Relaxed structures: P63/mmc CrSb(10-10) on Fm-3m Au(100)

3 cells of CrSb(10-10) on 8 of Au(100), with [1-210] along [001]; the film is strained by −0.3% and −1.2% in the plane and +0.8% along its normal. The learned potential PET-MAD placed the film on the substrate, for up to three pairs of terminations. DFT then relaxed up to 6 Å on each side of the interface, with the rest of the substrate held and the rest of the film rigid, and the same atoms of each slab alone.

The interface (48 Au, 24 Cr and 24 Sb atoms), relaxed in r2SCAN+rVV10:
96
Lattice="2.9074 2.9074 0 -11.6294 11.6294 0 0 0 40.32" pbc="T T F"
Au -1.451 4.355 7.363
Au 1.456 4.355 7.363
Au -4.358 7.262 7.363
Au -1.451 7.262 7.363
Au -7.266 10.17 7.363
Au -4.358 10.17 7.363
Au -10.173 13.077 7.363
Au -7.266 13.077 7.363
Au 0.001 2.9 9.4
Au -2.906 5.807 9.4
Au 0.001 5.807 9.4
Au -5.814 8.715 9.4
Au -2.906 8.715 9.4
Au -8.721 11.622 9.4
Au -5.814 11.622 9.4
Au -8.721 14.529 9.4
Au -1.447 1.457 11.468
Au -4.354 4.364 11.468
Au -1.447 4.364 11.468
Au -7.262 7.271 11.468
Au -4.354 7.271 11.468
Au -10.169 10.179 11.468
Au -7.262 10.179 11.468
Au -10.169 13.086 11.468
Au -5.774 5.819 13.463
Au -2.828 5.757 13.545
Au -5.835 8.738 13.516
Au -8.767 11.622 13.459
Au -5.792 11.588 13.499
Au -2.856 2.87 13.613
Au -0.026 2.931 13.59
Au 2.826 2.963 13.572
Au -4.343 7.338 15.392
Au -7.283 12.985 15.363
Au 1.399 1.443 15.606
Au -4.366 4.392 15.572
Au -7.294 10.13 15.645
Au -4.382 10.176 15.631
Au -1.394 4.33 15.726
Au 1.464 4.312 15.891
Au -8.453 14.182 17.435
Au -3.19 6.11 17.485
Au -5.625 8.465 17.529
Au -6.081 11.832 17.548
Au -2.965 3.018 17.686
Au -0.158 3.33 18.378
Au -8.627 11.578 18.548
Au -3.085 8.706 18.559
Sb -7.31 8.605 19.608
Sb 0.404 0.959 19.681
Sb -3.453 4.719 19.729
Cr -0.946 5.131 20.689
Cr -4.84 9.085 20.717
Cr -6.892 11.062 20.695
Cr -2.946 7.174 20.817
Cr -8.789 12.988 20.829
Cr 0.928 3.299 20.86
Sb -1.5 2.799 22.03
Sb -5.368 6.697 22.005
Sb -9.263 10.54 21.995
Sb -5.863 10.072 23.126
Sb 1.903 2.314 23.225
Sb -1.956 6.159 23.164
Cr -0.521 1.825 24.42
Cr -2.466 3.764 24.408
Cr -4.395 5.695 24.392
Cr -6.348 7.65 24.39
Cr -8.273 9.572 24.387
Cr -10.211 11.514 24.411
Sb -0.039 4.246 25.597
Sb -3.916 8.123 25.597
Sb -7.792 11.999 25.597
Sb 0.446 0.854 26.808
Sb -3.431 4.731 26.808
Sb -7.307 8.607 26.808
Cr 0.93 3.277 28.019
Cr -1.008 5.215 28.019
Cr -2.946 7.154 28.019
Cr -4.885 9.092 28.019
Cr -6.823 11.03 28.019
Cr -8.761 12.968 28.019
Sb -1.493 2.793 29.23
Sb -5.369 6.669 29.23
Sb -9.246 10.546 29.23
Sb 1.899 2.308 30.442
Sb -1.977 6.184 30.442
Sb -5.854 10.061 30.442
Cr -0.524 1.823 31.653
Cr -2.462 3.762 31.653
Cr -4.4 5.7 31.653
Cr -6.338 7.638 31.653
Cr -8.277 9.576 31.653
Cr -10.215 11.515 31.653
Sb -0.039 4.246 32.864
Sb -3.916 8.123 32.864
Sb -7.792 11.999 32.864

The strained slab of P63/mmc CrSb(10-10) alone (24 Cr and 24 Sb atoms), relaxed in r2SCAN+rVV10:
48
Lattice="2.9074 2.9074 0 -11.6294 11.6294 0 0 0 26.88" pbc="T T F"
Sb 0.112 0.772 6.869
Sb -3.764 4.648 6.869
Sb -7.641 8.525 6.869
Cr 0.611 3.18 8.045
Cr -1.356 5.147 8.045
Cr -3.265 7.057 8.045
Cr -5.233 9.024 8.045
Cr -7.142 10.933 8.045
Cr -9.109 12.9 8.045
Sb -1.826 2.71 9.202
Sb -5.703 6.587 9.202
Sb -9.579 10.463 9.202
Sb 1.566 2.226 10.447
Sb -2.311 6.102 10.447
Sb -6.188 9.979 10.447
Cr -0.858 1.742 11.643
Cr -2.795 3.679 11.643
Cr -4.734 5.618 11.643
Cr -6.671 7.555 11.643
Cr -8.611 9.495 11.643
Cr -10.548 11.432 11.643
Sb -0.373 4.164 12.834
Sb -4.249 8.04 12.834
Sb -8.126 11.917 12.834
Sb 0.112 0.772 14.046
Sb -3.765 4.648 14.046
Sb -7.641 8.525 14.046
Cr 0.596 3.195 15.257
Cr -1.342 5.133 15.257
Cr -3.28 7.071 15.257
Cr -5.218 9.009 15.257
Cr -7.157 10.948 15.257
Cr -9.095 12.886 15.257
Sb -1.826 2.71 16.468
Sb -5.703 6.587 16.468
Sb -9.579 10.463 16.468
Sb 1.566 2.226 17.679
Sb -2.311 6.102 17.679
Sb -6.187 9.979 17.679
Cr -0.857 1.741 18.891
Cr -2.796 3.679 18.891
Cr -4.734 5.618 18.891
Cr -6.672 7.556 18.891
Cr -8.61 9.494 18.891
Cr -10.548 11.432 18.891
Sb -0.373 4.164 20.102
Sb -4.249 8.04 20.102
Sb -8.126 11.917 20.102
